Relaxed structures from a DFT study of these cases:
- bulk polar (Pca21) Hf0.5Zr0.5O2; ordered alloy, stress-free
- bulk fcc Ni; stress-free
- a shorted capacitor of polar (Pca21) Hf0.5Zr0.5O2 (111) between Ni(111) electrodes; 6 cation planes thick, ordered alloy, fcc Ni strained to fit the film, abrupt single-domain model

They can include metastable forms, forms that only their symmetry keeps from distorting, and reference structures, such as a clean host or a free molecule. Many lattices were held, and may come from another functional. Learned potentials proposed many of the starting structures, and made any amorphous part.

A periodic stack of film and electrode (12 Hf, 45 Ni, 48 O and 12 Zr atoms, net moment 31 μB), relaxed in r2SCAN+rVV10 with its third lattice vector free:
117
Lattice="-3.4862 6.227 0 -7.2698 0 0 -1.4131 0.2891 28.1689" pbc="T T T"
Zr -5.172 3.207 0.029
Hf -8.948 3.253 0.166
O -3.431 1.999 0.557
O -8.97 5.349 0.877
O -6.992 3.068 0.999
O -0.588 0.387 1.739
O -4.596 3.736 2.011
O -6.806 6.236 2.127
O -9.14 3.234 2.299
O -5.466 1.184 2.77
Hf -3.524 2.037 2.795
Zr -7.27 2.124 2.898
Zr -8.663 5.289 2.999
Hf -5.149 5.367 3.109
O -6.936 4.13 3.542
O -1.73 1.228 3.831
O -3.207 5.118 3.915
O -4.083 2.533 4.677
O -8.074 5.859 4.976
O -6.815 2.133 5.09
O -5.341 5.345 5.236
O -8.952 3.308 5.718
Hf -7.007 4.159 5.752
Zr -1.393 1.183 5.947
Zr -3.491 4.231 5.858
Hf -5.151 1.262 6.05
O -10.422 6.244 6.478
O -5.218 3.351 6.786
O -3.206 1.02 6.862
O -7.574 4.654 7.637
O -8.07 1.756 7.927
O -3.032 4.252 8.042
O -5.342 1.235 8.181
O -5.17 5.431 8.657
Hf -10.496 6.281 8.703
Zr -3.495 0.122 8.813
Zr -4.881 3.304 8.892
Hf -8.639 3.384 9.002
O -3.156 2.137 9.427
O -8.708 5.471 9.75
O -6.69 3.144 9.817
O -7.581 0.553 10.582
O -4.289 3.878 10.864
O -3.033 0.137 10.992
O -8.826 3.356 11.132
O -5.172 1.313 11.62
Hf -3.233 2.177 11.642
Zr -6.978 2.245 11.75
Zr -8.363 5.415 11.861
Hf -4.855 5.492 11.959
O -6.631 4.256 12.402
O -1.448 1.366 12.685
O -10.176 5.279 12.761
O -3.831 2.717 13.492
O -7.712 6.014 13.844
O -6.531 2.28 13.932
O -5.057 5.483 14.091
O -8.635 3.512 14.515
Hf -6.723 4.296 14.641
Zr -8.337 1.33 14.747
Zr -3.224 4.346 14.724
Hf -4.873 1.374 14.879
O -6.63 0.16 15.223
O -4.985 3.464 15.646
O -2.902 1.474 15.659
Ni -6.942 0.379 17.154
Ni -2.148 0.403 17.26
Ni -5.716 2.496 17.32
Ni -4.472 4.54 17.307
Ni -4.561 0.371 17.433
Ni -8.083 2.497 17.403
Ni -3.224 2.476 17.365
Ni -9.274 4.532 17.411
Ni -6.922 4.576 17.396
Ni -6.884 1.784 19.321
Ni -3.226 3.861 19.35
Ni -4.388 5.944 19.252
Ni -4.483 1.792 19.369
Ni -2.044 1.795 19.384
Ni -8.062 3.865 19.442
Ni -5.654 3.871 19.398
Ni -9.232 5.946 19.386
Ni -6.792 5.949 19.391
Ni -10.442 5.266 21.348
Ni -8.104 1.111 21.377
Ni -5.69 1.117 21.4
Ni -3.259 1.113 21.392
Ni -9.277 3.173 21.395
Ni -4.432 3.178 21.393
Ni -7.992 5.274 21.416
Ni -5.585 5.263 21.387
Ni -6.843 3.177 21.453
Ni -9.198 4.573 23.34
Ni -6.884 0.437 23.385
Ni -4.461 0.431 23.435
Ni -2.058 0.426 23.408
Ni -3.212 2.502 23.397
Ni -4.374 4.569 23.357
Ni -8.051 2.492 23.493
Ni -5.644 2.502 23.517
Ni -6.785 4.567 23.489
Ni -10.4 3.906 25.292
Ni -11.606 5.984 25.264
Ni -4.425 1.798 25.422
Ni -9.173 5.963 25.375
Ni -9.313 1.786 25.48
Ni -8.003 3.884 25.483
Ni -6.847 1.803 25.641
Ni -5.505 3.913 25.575
Ni -6.765 5.936 25.56
O -9.274 4.696 26.91
O -2.505 1.892 27.356
O -4.772 4.479 27.45
O -7.029 1.502 27.611
O -6.925 5.635 27.853
Hf -4.94 6.5 28.016
Zr -5.258 0.313 28.13
